Relaxed point defects in Cd2OSe (I-42d)

Each is one defect in a periodic cell, named by the atoms that it adds and removes. Nearby atoms may have rearranged, and its site needn't be the most stable one. Unless it was free, the lattice is the bulk crystal's, which may come from another functional.

One interstitial K atom (Cd24KO12Se12, charge +1), loosely relaxed in r2SCAN:
49
Lattice="2.804 -8.4121 -5.4826 2.804 8.4121 -5.4826 8.4121 -2.804 5.4826" pbc="T T T"
O 5.481 -2.768 -8.34
Cd 6.906 -1.732 -7.01
Cd 4.129 -3.818 -6.93
Cd 4.656 1.847 -6.489
Se 5.568 -5.634 -5.622
O 8.191 -2.819 -5.638
O 2.8 -8.374 -5.45
O 2.914 2.812 -5.464
O 8.39 2.805 -5.37
Se 5.766 -0.119 -5.305
Se 11.214 -0.041 -5.342
Se 10.471 -4.847 -4.663
Cd 7.382 -4.341 -4.209
Cd 9.298 -1.689 -4.213
Cd 3.868 -6.945 -4.099
Cd 3.798 -1.431 -4.119
Cd 3.867 4.23 -4.076
Cd 12.903 -3.993 -4.028
Cd 7.528 1.338 -3.983
Cd 9.162 -7.093 -3.917
Se 5.655 -8.415 -2.791
Se 5.623 -2.866 -2.836
O 2.867 -5.54 -2.706
O 8.546 -0.137 -2.718
O 2.807 -0.043 -2.723
Se 5.66 2.748 -2.744
O 8.437 5.605 -2.697
O 8.21 -5.638 -2.583
Se 11.151 2.745 -2.544
Se 11.309 -2.487 -2.409
Cd 10.782 0.141 -2.409
Cd 6.929 4.624 -1.452
Cd 9.827 -10.158 -1.352
Cd 9.739 -4.532 -1.447
Cd 7.021 -1.187 -1.432
Cd 4.252 0.97 -1.379
Cd 4.313 -4.533 -1.332
Cd 1.433 -1.003 -1.288
Cd 6.916 -6.718 -1.218
K 9.006 1.238 -0.38
O 11.175 -5.562 -0.068
Se 2.843 -2.812 0.017
O 5.688 -0.041 -0.037
Se 8.422 -2.829 0.085
Cd 4.651 -1.45 1.342
Cd 10.311 -1.434 1.339
Cd 10.277 -6.91 1.398
Cd 6.671 -4.238 1.45
Se 8.383 -0.014 2.65
